Relaxed structures from a DFT study of Mg on Ga's site at the Ga core of the 90° Shockley partial in GaAs (F-43m)

They can include metastable forms and reference structures, such as a clean host or a free molecule. Learned potentials proposed many of the starting structures, and made any amorphous part.

The defect in the dipole's cell (As288Ga287Mg, charge +1), relaxed in r2SCAN:
576
Lattice="19.6274 -19.6999 0.0151 21.968 19.6999 -0.0305 0 0 16.0337" pbc="T T T"
Ga 22.72 -15.986 0.01
As 15.681 -13.533 0.009
Ga 18 -12.709 0.01
As 17.971 -10.25 0.007
As 10.984 -10.248 0.022
Ga 20.288 -9.432 0.004
As 20.327 -6.974 0.004
As 27.203 -6.986 -0.001
Ga 29.506 -6.199 0.018
Ga 8.587 -6.087 0.02
Ga 15.706 -6.146 0.001
Ga 22.643 -6.15 0.001
As 15.835 -3.689 -0.003
As 22.767 -3.69 -0.001
As 29.564 -3.742 0.011
As 8.45 -3.641 0.032
Ga 3.806 -2.872 0.014
Ga 18.186 -2.88 0
As 18.516 -0.43 -0.003
Ga 1.115 0.422 0.007
As 35.446 2.826 0.001
As 21.136 2.871 -0.007
As 14.331 2.977 -0.009
Ga 16.628 3.737 -0.008
Ga 23.469 3.709 -0.009
Ga 37.757 3.711 -0.015
As 30.602 6.108 0.029
As 16.7 6.175 0.003
As 23.579 6.163 -0.004
Ga 18.997 6.985 -0.004
Ga 25.91 6.975 0
Ga 32.939 6.964 -0.002
As 12.132 9.412 -0.012
As 19.019 9.433 0.001
As 25.945 9.435 -0.002
Ga 14.43 10.205 0.026
Ga 21.318 10.262 -0.007
Ga 28.271 10.258 0.01
As 21.28 12.718 -0.011
As 28.247 12.72 -0.004
Ga 16.688 13.463 -0.01
Ga 23.584 13.542 -0.013
As 23.467 16 -0.023
Ga 18.848 16.797 -0.022
As 3.467 -0.413 0.058
Ga 7.866 0.504 0.073
Ga 30.586 3.623 0.083
As 14.404 12.643 0.068
Ga 31.874 -3.015 0.214
Ga 13.875 0.584 0.216
As 32.431 -0.625 0.723
Ga 11.549 0.61 1.345
As 34.725 -0.618 1.739
As 12.332 -3.633 1.934
As 28.789 -0.473 1.946
Ga 24.322 0.43 1.929
As 10.951 2.943 1.911
Ga 8.698 7.019 1.949
As 16.983 -16.818 2.008
Ga 19.286 -15.982 2.012
As 19.17 -13.532 2.01
As 26.035 -13.483 1.994
Ga 14.473 -12.746 2.014
Ga 21.472 -12.709 2.008
As 14.469 -10.266 2.009
As 21.439 -10.256 2.006
As 28.305 -10.252 1.99
Ga 30.615 -9.506 2.002
Ga 9.82 -9.379 2.028
Ga 16.802 -9.437 2.014
Ga 23.739 -9.427 2.006
As 30.607 -7.079 2.007
As 16.846 -6.969 2.018
As 23.77 -6.976 2.004
As 9.842 -6.888 2.012
Ga 19.181 -6.155 2.011
Ga 26.075 -6.171 2
Ga 12.216 -6.078 1.982
As 4.993 -3.671 2.04
As 19.312 -3.694 2.015
As 26.168 -3.715 1.996
Ga 35.105 -3.037 2.006
Ga 14.698 -2.871 2.019
Ga 21.646 -2.859 2
Ga 28.471 -2.931 2.011
Ga 7.312 -2.815 2.047
As 21.964 -0.41 1.979
Ga 17.461 0.42 2.011
Ga 39.278 0.432 1.964
As 4.228 2.877 2.001
As 17.704 2.87 2
As 24.633 2.875 1.984
Ga 34.155 3.576 2.006
Ga 20.014 3.7 1.998
Ga 27.008 3.673 1.995
Ga 6.47 3.786 1.976
Ga 13.206 3.812 1.978
As 27.088 6.141 1.998
As 34.101 6.075 1.993
As 13.264 6.23 2.001
As 20.123 6.153 2
Ga 29.437 6.947 2.039
Ga 15.571 6.98 2.009
Ga 22.432 6.987 2
As 15.578 9.415 2.024
As 22.469 9.444 2
As 29.466 9.434 2.013
Ga 17.869 10.237 2.006
Ga 24.785 10.269 2
As 17.831 12.685 2.005
As 24.758 12.73 1.995
Ga 20.116 13.522 1.995
Ga 27.078 13.566 2
As 20.001 15.976 1.982
Ga 22.281 16.813 1.98
As 21.969 19.272 1.975
Ga 32.891 -6.302 2.114
As 15.156 -0.428 2.057
Ga 4.637 0.431 2.062
As 31.707 2.774 2.136
As 32.854 -3.872 2.239
As 7.017 -0.345 2.192
Ga 31.033 0.4 2.451
As 11.77 -0.387 3.668
Ga 11.219 -2.804 3.922
As 38.08 -0.431 3.909
Ga 27.643 0.408 3.9
Ga 35.694 0.416 3.875
Ga 9.846 3.819 3.941
As 9.84 6.244 3.948
As 20.434 -16.823 4.016
Ga 22.721 -15.987 4.02
As 15.677 -13.546 4.013
As 22.614 -13.539 4.013
Ga 17.999 -12.719 4.013
Ga 24.9 -12.707 4.012
As 10.983 -10.263 4.025
As 17.974 -10.262 4.012
As 24.863 -10.265 4.009
Ga 27.158 -9.473 3.999
Ga 13.315 -9.413 4.018
Ga 20.291 -9.44 4.011
As 20.332 -6.983 4.009
As 27.16 -7.041 4.004
As 13.345 -6.937 4.008
Ga 29.469 -6.333 4.01
Ga 22.643 -6.151 4.006
Ga 15.694 -6.126 4.027
Ga 8.68 -6.006 4.019
As 29.461 -3.918 3.999
As 36.235 -3.769 4.03
As 22.764 -3.696 4.001
As 8.699 -3.496 4.016
Ga 3.767 -2.886 4.026
Ga 18.183 -2.86 4.026
Ga 25.077 -2.874 3.996
As 3.44 -0.427 4.014
As 25.342 -0.42 3.97
Ga 1.123 0.425 3.992
Ga 20.854 0.425 4.009
As 28.147 2.83 4.022
As 14.286 2.875 3.963
As 21.147 2.873 3.999
As 35.416 2.858 3.993
As 7.565 2.999 3.987
Ga 16.582 3.689 4.003
Ga 23.482 3.705 3.991
Ga 37.755 3.699 3.975
As 16.679 6.141 4.012
As 23.593 6.166 3.998
Ga 32.94 6.945 4.007
Ga 12.135 7.017 4.004
Ga 18.98 6.962 4.005
Ga 25.925 6.989 3.999
As 12.128 9.443 4.009
As 19.009 9.413 4.006
As 25.969 9.458 3.999
Ga 14.438 10.193 4.037
Ga 21.307 10.249 4.004
Ga 28.302 10.301 4.007
As 21.27 12.705 4
As 28.309 12.785 3.997
Ga 16.688 13.48 4.017
Ga 23.572 13.528 3.996
As 23.441 15.983 3.991
Ga 18.849 16.817 3.979
As 15.821 -3.658 4.054
As 18.496 -0.409 4.057
Ga 14.057 0.41 4.055
Ga 30.569 3.614 4.13
As 30.595 6.099 4.072
As 14.422 12.622 4.077
Ga 31.669 -3.042 4.242
Ga 8.049 0.609 4.261
As 31.153 -0.638 4.769
Ga 10.307 0.597 5.326
As 28.849 -0.621 5.759
As 34.779 -0.481 5.924
Ga 39.249 0.419 5.925
As 10.936 2.92 5.908
As 16.959 -16.828 6.014
Ga 19.268 -15.995 6.018
As 19.16 -13.542 6.02
As 26.039 -13.499 6.024
Ga 14.512 -12.713 6.022
Ga 21.465 -12.72 6.019
As 14.493 -10.25 6.016
As 21.432 -10.266 6.017
As 28.307 -10.254 6.003
Ga 30.61 -9.483 6.03
Ga 9.821 -9.396 6.029
Ga 16.822 -9.432 6.018
Ga 23.731 -9.437 6.011
As 30.604 -7.054 6.037
As 16.866 -6.973 6.016
As 23.758 -6.99 6.012
As 9.831 -6.904 6.026
Ga 19.196 -6.155 6.014
Ga 26.062 -6.2 6.01
Ga 12.182 -6.068 6.013
As 26.131 -3.754 6.008
As 5.001 -3.7 6.013
As 19.334 -3.698 6.016
As 12.236 -3.575 6.026
Ga 28.429 -3.026 5.984
Ga 21.662 -2.862 6.011
Ga 35.077 -2.945 6.016
Ga 7.318 -2.829 6.004
As 21.971 -0.413 6.01
Ga 4.473 0.424 6.04
Ga 24.295 0.442 5.992
As 4.229 2.882 6.008
As 17.694 2.864 6.01
As 24.615 2.885 6.005
Ga 13.226 3.718 5.974
Ga 20.012 3.69 6.002
Ga 26.974 3.701 5.998
Ga 34.234 3.691 6.036
Ga 6.491 3.763 6.016
As 20.121 6.148 6.007
As 13.254 6.164 5.992
As 27.076 6.161 6.011
As 34.155 6.152 6.01
Ga 8.702 7.011 5.968
Ga 15.553 6.96 6.018
Ga 22.433 6.977 6.003
Ga 29.42 6.974 6.047
As 15.573 9.4 6.038
As 22.469 9.435 6.005
As 29.458 9.451 6.021
Ga 17.868 10.22 6.011
Ga 24.785 10.257 6.003
As 17.838 12.665 6.009
As 24.753 12.716 5.998
Ga 20.115 13.527 6.001
Ga 27.071 13.543 5.995
As 19.999 15.985 5.99
Ga 22.28 16.822 5.993
As 21.974 19.282 5.961
Ga 32.899 -6.291 6.091
Ga 14.65 -2.799 6.06
As 6.759 -0.411 6.085
Ga 17.324 0.42 6.067
As 31.907 2.824 6.15
As 32.866 -3.858 6.171
As 14.932 -0.345 6.195
Ga 32.552 0.444 6.457
As 10.186 -0.397 7.647
Ga 10.825 -2.791 7.919
As 25.501 -0.417 7.933
Ga 27.896 0.421 7.894
Ga 35.93 0.391 7.88
Ga 9.865 3.775 7.924
As 20.431 -16.825 8.023
Ga 22.719 -15.991 8.023
As 15.683 -13.542 8.027
As 22.621 -13.536 8.022
Ga 18.002 -12.714 8.027
Ga 24.9 -12.674 8.014
As 10.982 -10.253 8.038
As 17.976 -10.256 8.024
As 24.878 -10.232 8.015
Ga 13.318 -9.423 8.017
Ga 20.292 -9.435 8.021
Ga 27.18 -9.432 8.006
As 20.334 -6.977 8.021
As 27.203 -6.986 8.016
As 13.36 -6.949 7.997
Ga 29.507 -6.2 8.034
Ga 8.604 -6.123 8.034
Ga 15.709 -6.148 8.019
Ga 22.648 -6.148 8.018
As 36.223 -3.796 8.004
As 8.507 -3.663 8.034
As 15.839 -3.689 8.016
As 22.777 -3.689 8.015
As 29.564 -3.742 8.028
Ga 3.814 -2.874 8.029
Ga 18.197 -2.874 8.018
Ga 25.092 -2.86 8.008
As 18.523 -0.426 8.017
As 38.227 -0.439 7.964
Ga 1.107 0.419 8.028
Ga 20.847 0.425 8
As 35.444 2.825 8.019
As 7.621 2.885 7.995
As 21.139 2.873 8.01
As 28.183 2.86 7.98
As 14.353 2.995 8.009
Ga 23.471 3.711 8.008
Ga 37.757 3.705 8.003
Ga 16.639 3.75 8.012
As 30.601 6.107 8.046
As 9.836 6.207 7.963
As 16.707 6.184 8.021
As 23.581 6.165 8.013
Ga 12.135 6.981 7.993
Ga 19.002 6.991 8.013
Ga 25.912 6.978 8.017
Ga 32.94 6.959 8.016
As 12.132 9.41 8.004
As 19.022 9.437 8.018
As 25.949 9.439 8.014
Ga 14.428 10.204 8.042
Ga 21.32 10.264 8.009
Ga 28.276 10.261 8.026
As 21.281 12.719 8.006
As 28.251 12.726 8.01
Ga 16.687 13.462 8.006
Ga 23.585 13.541 8.003
As 23.474 15.998 7.993
Ga 18.843 16.797 7.996
As 3.453 -0.419 8.079
Ga 7.895 0.411 8.065
Ga 30.586 3.622 8.1
As 14.403 12.643 8.084
Ga 31.873 -3.015 8.231
Ga 13.891 0.611 8.274
As 32.431 -0.625 8.74
Ga 11.631 0.612 9.32
As 34.724 -0.618 9.756
As 12.242 -3.569 9.864
Ga 24.325 0.431 9.946
As 10.965 2.933 9.91
As 16.983 -16.82 10.026
Ga 19.285 -15.984 10.028
As 19.17 -13.534 10.028
As 26.04 -13.5 10.003
Ga 14.474 -12.753 10.029
Ga 21.472 -12.71 10.023
As 14.474 -10.275 10.022
As 21.441 -10.257 10.023
As 28.305 -10.253 10.005
Ga 30.615 -9.507 10.017
Ga 9.821 -9.39 10.048
Ga 16.806 -9.441 10.028
Ga 23.74 -9.427 10.021
As 30.606 -7.08 10.024
As 16.853 -6.975 10.031
As 23.772 -6.976 10.021
As 9.833 -6.898 10.037
Ga 19.186 -6.157 10.025
Ga 26.076 -6.17 10.017
Ga 12.185 -6.058 9.967
As 5.025 -3.673 10.043
As 19.327 -3.697 10.023
As 26.17 -3.714 10.015
Ga 35.104 -3.037 10.024
Ga 21.656 -2.858 10.013
Ga 28.473 -2.931 10.029
Ga 14.685 -2.826 9.998
As 28.788 -0.473 9.962
As 21.971 -0.408 9.996
Ga 17.485 0.419 10.044
Ga 39.277 0.431 9.985
As 4.234 2.874 10.011
As 17.713 2.872 10.017
As 24.635 2.877 10.002
Ga 34.154 3.575 10.024
Ga 20.019 3.702 10.017
Ga 27.008 3.674 10.012
Ga 6.485 3.762 9.969
Ga 13.21 3.82 9.987
As 27.088 6.142 10.016
As 34.1 6.074 10.011
As 13.267 6.237 10.018
As 20.126 6.156 10.017
Ga 8.697 7.017 9.96
Ga 15.573 6.984 10.025
Ga 22.435 6.989 10.017
As 15.579 9.419 10.041
As 22.472 9.446 10.016
As 29.465 9.434 10.031
Ga 17.87 10.24 10.023
Ga 24.788 10.271 10.017
As 17.831 12.687 10.022
As 24.762 12.732 10.011
Ga 20.117 13.523 10.011
Ga 27.083 13.564 10.019
As 20.001 15.976 9.997
Ga 22.281 16.813 9.992
As 21.968 19.271 9.997
Ga 32.89 -6.303 10.131
Ga 7.354 -2.816 10.09
As 15.185 -0.406 10.081
Ga 4.635 0.428 10.069
Ga 29.437 6.947 10.057
As 7.022 -0.356 10.201
As 31.707 2.773 10.153
As 32.853 -3.872 10.256
Ga 31.032 0.399 10.468
As 11.719 -0.356 11.68
Ga 11.213 -2.783 11.939
As 38.078 -0.431 11.928
Ga 27.643 0.408 11.918
Ga 35.693 0.416 11.893
Ga 9.854 3.818 11.933
As 20.437 -16.822 12.031
Ga 22.723 -15.984 12.027
As 15.677 -13.546 12.031
As 22.615 -13.537 12.027
Ga 17.999 -12.719 12.029
Ga 24.902 -12.708 12.017
As 10.984 -10.26 12.046
As 17.974 -10.261 12.029
As 24.863 -10.266 12.022
Ga 27.159 -9.473 12.014
Ga 13.313 -9.404 12.014
Ga 20.291 -9.44 12.026
As 20.332 -6.983 12.026
As 27.16 -7.041 12.022
As 13.341 -6.925 11.99
Ga 29.469 -6.333 12.028
Ga 22.643 -6.151 12.023
Ga 15.693 -6.123 12.029
As 29.461 -3.918 12.017
As 36.235 -3.769 12.047
As 15.823 -3.657 12.023
As 22.764 -3.695 12.019
Ga 3.776 -2.886 12.029
Ga 18.186 -2.86 12.019
Ga 25.077 -2.873 12.014
As 3.454 -0.426 12.031
As 25.343 -0.419 11.988
Ga 1.13 0.427 12.01
Ga 20.868 0.425 12.031
As 28.147 2.831 12.039
As 14.287 2.878 11.976
As 21.15 2.874 12.017
As 35.416 2.858 12.011
As 7.568 3.001 12
Ga 16.584 3.69 12.015
Ga 23.484 3.707 12.01
Ga 37.755 3.699 11.993
As 16.68 6.142 12.028
As 9.84 6.244 11.959
As 23.594 6.167 12.016
Ga 32.94 6.948 12.025
Ga 12.135 7.019 12.019
Ga 18.981 6.964 12.02
Ga 25.926 6.99 12.017
As 12.127 9.444 12.025
As 19.011 9.415 12.022
As 25.97 9.459 12.017
Ga 21.309 10.251 12.02
Ga 28.303 10.301 12.028
As 21.272 12.706 12.015
As 28.31 12.785 12.018
Ga 16.688 13.48 12.034
Ga 23.574 13.53 12.012
As 23.447 15.986 11.998
Ga 18.85 16.817 11.995
Ga 8.681 -6.008 12.053
As 8.702 -3.5 12.063
As 18.518 -0.412 12.079
Ga 14.037 0.413 12.065
Ga 30.569 3.615 12.148
As 30.596 6.1 12.089
Ga 14.438 10.194 12.053
As 14.422 12.622 12.094
Ga 31.669 -3.042 12.26
Ga 8.021 0.61 12.267
As 31.152 -0.638 12.786
Ga 10.302 0.644 13.383
As 28.849 -0.621 13.777
As 34.778 -0.481 13.941
Ga 39.251 0.421 13.941
As 10.943 2.956 13.919
As 16.961 -16.826 14.031
Ga 19.271 -15.993 14.034
As 19.16 -13.54 14.037
As 26.037 -13.483 14.035
Ga 14.51 -12.703 14.035
Ga 21.465 -12.718 14.034
As 21.431 -10.264 14.034
As 28.308 -10.253 14.019
As 14.488 -10.239 14.022
Ga 30.61 -9.482 14.047
Ga 16.818 -9.426 14.031
Ga 23.731 -9.438 14.026
As 16.859 -6.967 14.026
As 23.757 -6.99 14.029
Ga 19.19 -6.153 14.028
Ga 26.061 -6.2 14.027
Ga 12.208 -6.05 14.001
As 26.129 -3.754 14.027
As 4.978 -3.696 14.023
As 19.322 -3.697 14.025
As 12.31 -3.593 13.965
Ga 28.427 -3.026 14.002
Ga 21.654 -2.864 14.025
Ga 35.079 -2.945 14.033
Ga 14.665 -2.834 14.033
As 21.976 -0.415 14.031
Ga 24.298 0.441 14.012
As 4.226 2.893 14.02
As 17.691 2.862 14.024
As 24.617 2.885 14.023
Ga 13.235 3.733 13.982
Ga 20.011 3.69 14.019
Ga 26.975 3.702 14.016
Ga 6.485 3.785 14.024
As 20.12 6.148 14.024
As 13.257 6.174 14.01
As 27.077 6.162 14.029
As 34.155 6.154 14.027
Ga 8.705 7.012 13.982
Ga 15.556 6.965 14.033
Ga 22.433 6.977 14.02
As 22.468 9.436 14.022
As 29.461 9.454 14.04
Ga 17.869 10.222 14.027
Ga 24.784 10.257 14.021
As 17.839 12.667 14.026
As 24.752 12.718 14.015
Ga 20.117 13.528 14.017
Ga 27.071 13.544 14.017
As 20.003 15.986 14.004
Ga 22.285 16.823 14.004
As 21.978 19.284 13.977
Ga 9.822 -9.378 14.05
As 30.605 -7.053 14.055
As 9.842 -6.887 14.056
Ga 32.9 -6.291 14.108
Ga 7.296 -2.849 14.056
As 6.783 -0.412 14.122
Ga 4.487 0.444 14.052
Ga 17.326 0.419 14.075
Ga 34.235 3.693 14.053
Ga 29.422 6.977 14.065
As 15.575 9.404 14.054
As 32.867 -3.857 14.188
As 14.931 -0.368 14.19
As 31.908 2.826 14.167
Ga 32.551 0.444 14.474
As 10.103 -0.344 15.691
Ga 27.896 0.421 15.912
Ga 35.931 0.392 15.896
Ga 9.868 3.782 15.946
As 20.432 -16.824 16.039
As 22.62 -13.533 16.039
Ga 24.899 -12.668 16.033
As 24.877 -10.228 16.032
Ga 13.319 -9.413 16.031
Ga 27.181 -9.432 16.023
As 13.359 -6.945 16.009
As 36.227 -3.796 16.02
Ga 25.085 -2.861 16.026
Mg 10.896 -2.796 15.967
As 25.501 -0.418 15.952
As 38.228 -0.438 15.978
Ga 20.842 0.424 16.016
As 7.597 2.946 16.02
As 28.184 2.859 15.997
As 9.835 6.213 15.982
Ga 12.135 6.983 16.012
